Relaxed structures: Im-3m W(111) on Pa-3 FeS2(100)

5 cells of W(111) on 3 of FeS2(100), with [1-21] along [011]; the film is strained by +2.4% and −1.5% in the plane and −0.1% along its normal. The learned potential PET-MAD placed the film on the substrate, for up to three pairs of terminations. DFT then relaxed up to 6 Å on each side of the interface, with the rest of the substrate held and the rest of the film rigid, and the same atoms of each slab alone.

The interface (Fe54S108W65), relaxed in r2SCAN+rVV10:
227
Lattice="5.3892 5.3892 0 -10.7784 5.3892 0 0 0 48" pbc="T T F"
S -0.646 2.061 6.649
S -6.035 7.45 6.649
S -0.646 7.45 6.649
S -7.442 4.755 6.652
S -2.053 4.755 6.652
S 3.337 4.755 6.652
Fe -0.049 0.066 7.369
Fe -2.644 2.758 7.369
Fe 2.745 2.758 7.369
Fe -5.438 5.455 7.369
Fe -0.049 5.455 7.369
Fe -2.644 8.147 7.369
S -4.759 3.357 7.786
S 0.63 3.357 7.786
S -8.715 6.05 7.788
S -3.325 6.05 7.788
S 2.064 6.05 7.788
S -4.759 8.746 7.786
S -0.619 0.629 9.32
S -2.073 3.322 9.321
S 3.316 3.322 9.321
S -6.009 6.018 9.32
S -0.619 6.018 9.32
S -2.073 8.711 9.321
Fe -0.005 2.689 9.932
Fe -8.074 5.382 9.933
Fe -2.685 5.382 9.933
Fe 2.704 5.382 9.933
Fe -5.394 8.078 9.932
Fe -0.005 8.078 9.932
S -3.321 2.064 10.548
S -4.76 4.759 10.548
S 0.629 4.759 10.548
S -8.711 7.453 10.548
S -3.321 7.453 10.548
S -4.76 10.148 10.548
S -0.619 2.075 11.992
S -7.465 4.77 11.992
S -2.076 4.77 11.992
S 3.314 4.77 11.992
S -6.008 7.465 11.992
S -0.619 7.465 11.992
Fe 0 0 12.611
Fe -2.695 2.695 12.611
Fe 2.695 2.695 12.611
Fe -5.389 5.389 12.611
Fe 0 5.389 12.611
Fe -2.695 8.084 12.611
S -4.77 3.314 13.23
S 0.619 3.314 13.23
S -8.703 6.008 13.23
S -3.314 6.008 13.23
S 2.075 6.008 13.23
S -4.77 8.703 13.23
S -0.619 0.619 14.687
S -2.075 3.314 14.687
S 3.314 3.314 14.687
S -6.008 6.008 14.687
S -0.619 6.008 14.687
S -2.075 8.703 14.687
Fe -5.389 2.695 15.306
Fe 0 2.695 15.306
Fe -8.084 5.389 15.306
Fe -2.695 5.389 15.306
Fe 2.695 5.389 15.306
Fe -5.389 8.084 15.306
S -3.314 2.075 15.925
S 2.075 2.075 15.925
S -4.77 4.77 15.925
S 0.619 4.77 15.925
S -3.314 7.465 15.925
S -4.77 10.159 15.925
S -0.619 2.075 17.381
S -7.465 4.77 17.381
S -2.076 4.77 17.381
S 3.314 4.77 17.381
S -6.008 7.465 17.381
S -0.619 7.465 17.381
Fe 0 0 18
Fe -2.695 2.695 18
Fe 2.695 2.695 18
Fe -5.389 5.389 18
Fe 0 5.389 18
Fe -2.695 8.084 18
S -4.77 3.314 18.619
S 0.619 3.314 18.619
S -8.703 6.008 18.619
S -3.314 6.008 18.619
S 2.075 6.008 18.619
S -4.77 8.703 18.619
S -0.619 0.619 20.076
S -2.075 3.314 20.076
S 3.314 3.314 20.076
S -6.008 6.008 20.076
S -0.619 6.008 20.076
S -2.075 8.703 20.076
Fe -5.389 2.695 20.695
Fe 0 2.695 20.695
Fe -8.084 5.389 20.695
Fe -2.695 5.389 20.695
Fe 2.695 5.389 20.695
Fe -5.389 8.084 20.695
S -3.314 2.075 21.314
S 2.075 2.075 21.314
S -4.77 4.77 21.314
S 0.619 4.77 21.314
S -3.314 7.465 21.314
S -4.77 10.159 21.314
S -0.619 2.075 22.77
S -7.465 4.77 22.77
S -2.076 4.77 22.77
S 3.314 4.77 22.77
S -6.008 7.465 22.77
S -0.619 7.465 22.77
Fe 0 0 23.39
Fe -2.695 2.695 23.39
Fe 2.695 2.695 23.39
Fe -5.389 5.389 23.39
Fe 0 5.389 23.39
Fe -2.695 8.084 23.39
S -4.77 3.314 24.009
S 0.619 3.314 24.009
S -8.703 6.008 24.009
S -3.314 6.008 24.009
S 2.075 6.008 24.009
S -4.77 8.703 24.009
S -0.624 0.624 25.405
S -2.073 3.333 25.44
S -7.455 8.71 25.441
S -6.001 5.995 25.474
S -0.626 6.024 25.503
S -2.079 8.697 25.49
Fe 2.698 5.379 26.041
Fe -5.394 2.704 26.124
Fe 0.006 2.708 26.055
Fe -8.075 5.374 26.061
Fe -2.701 5.398 26.131
Fe -5.377 8.078 26.097
S -3.324 2.092 26.648
S -4.757 10.154 26.623
S 2.081 2.113 26.665
S 0.635 4.75 26.724
S -4.759 4.748 26.758
S -3.354 7.465 26.756
S -0.648 2.056 28.021
S 3.385 4.765 28.113
S -7.437 4.683 28.211
S -1.915 4.658 28.194
S -6.09 7.322 28.162
S -0.821 7.321 28.343
Fe -0.019 0.132 28.552
Fe -2.57 2.648 28.704
Fe -5.429 5.302 28.825
Fe -7.988 8.095 28.784
Fe 0.02 5.322 28.91
Fe -2.864 8.171 28.928
S -8.745 6.16 29.059
S 2.036 6.168 29.087
S -4.379 3.53 29.624
S -4.684 9.206 29.568
S 0.827 3.293 29.706
S -3.617 6.253 29.737
W -2.214 4.364 30.6
W -5.729 7.375 30.569
W -1.03 8.369 30.633
W 1.98 5.017 30.99
W -9.994 6.098 30.968
W -1.682 1.649 31.49
W -4.801 4.94 31.594
W -8.027 7.982 31.637
W -0.45 6 31.662
W -3.621 9.116 31.655
W 0.134 3.355 32.431
W -4.047 2.339 32.545
W -7.296 5.546 32.506
W -2.97 6.677 32.49
W -6.29 9.842 32.527
W -2.293 4.158 33.376
W -5.514 7.367 33.393
W -1.184 8.46 33.406
W 2 5.194 33.485
W -9.855 6.266 33.485
W -1.583 1.618 34.313
W -4.801 4.862 34.318
W -0.509 5.923 34.341
W -8.047 8.055 34.343
W -3.726 9.139 34.356
W -4.085 2.339 35.216
W 0.204 3.402 35.207
W -7.319 5.557 35.221
W -3.012 6.65 35.211
W -6.254 9.862 35.219
W -2.302 4.123 36.14
W 2.01 5.201 36.14
W -9.847 6.279 36.14
W -5.535 7.356 36.14
W -1.224 8.434 36.14
W -1.584 1.607 37.06
W -4.817 4.84 37.06
W -0.506 5.918 37.06
W -8.051 8.073 37.06
W -3.74 9.151 37.06
W -4.1 2.323 37.968
W 0.212 3.401 37.968
W -7.333 5.557 37.968
W -3.022 6.634 37.968
W -6.255 9.868 37.968
W -2.3 4.122 38.879
W 2.011 5.2 38.879
W -9.845 6.278 38.879
W -5.534 7.355 38.879
W -1.223 8.433 38.879
W -1.584 1.603 39.852
W -4.818 4.837 39.852
W -0.506 5.915 39.852
W -8.051 8.07 39.852
W -3.74 9.148 39.852
W -4.099 2.32 40.631
W 0.213 3.398 40.631
W -7.332 5.554 40.631
W -3.021 6.631 40.631
W -6.254 9.865 40.631
W -2.29 4.131 41.357
W 2.021 5.209 41.357
W -9.835 6.287 41.357
W -5.524 7.365 41.357
W -1.212 8.443 41.357

The strained slab of Im-3m W(111) alone (W65), relaxed in r2SCAN+rVV10:
65
Lattice="5.3892 5.3892 0 -10.7784 5.3892 0 0 0 24" pbc="T T F"
W 0.874 0.942 6.828
W -2.36 4.176 6.827
W 1.952 5.254 6.828
W -5.594 7.41 6.827
W -1.282 8.488 6.826
W -1.633 1.67 7.546
W 2.679 2.748 7.546
W -4.866 4.904 7.547
W -0.555 5.981 7.546
W -3.788 9.215 7.546
W -4.141 2.387 8.26
W 0.17 3.465 8.259
W 4.481 4.543 8.259
W -7.375 5.621 8.259
W -3.064 6.699 8.26
W 0.882 0.952 9.304
W -2.351 4.186 9.304
W 1.96 5.264 9.304
W -5.585 7.419 9.304
W -1.273 8.497 9.303
W -1.63 1.675 10.18
W 2.682 2.753 10.18
W -4.863 4.909 10.18
W -0.552 5.986 10.18
W -3.785 9.22 10.18
W -4.148 2.391 11.098
W 0.163 3.469 11.098
W 4.475 4.547 11.098
W -7.381 5.625 11.097
W -3.07 6.703 11.097
W 0.881 0.956 12.026
W -2.353 4.19 12.026
W 1.958 5.268 12.026
W -5.587 7.423 12.026
W -1.275 8.501 12.026
W -1.635 1.673 12.946
W 2.676 2.751 12.946
W -4.869 4.907 12.946
W -0.557 5.985 12.946
W -3.791 9.218 12.946
W -4.151 2.39 13.854
W 0.16 3.468 13.854
W 4.472 4.546 13.854
W -7.385 5.624 13.854
W -3.073 6.701 13.854
W 0.882 0.955 14.766
W -2.352 4.189 14.766
W 1.96 5.267 14.766
W -5.585 7.422 14.766
W -1.274 8.5 14.766
W -1.635 1.67 15.738
W 2.676 2.748 15.738
W -4.869 4.904 15.738
W -0.558 5.982 15.738
W -3.791 9.215 15.738
W -4.15 2.387 16.517
W 0.161 3.465 16.517
W 4.473 4.543 16.517
W -7.384 5.62 16.517
W -3.072 6.698 16.517
W 0.892 0.965 17.244
W -2.342 4.198 17.244
W 1.97 5.276 17.244
W -5.575 7.432 17.244
W -1.264 8.51 17.244
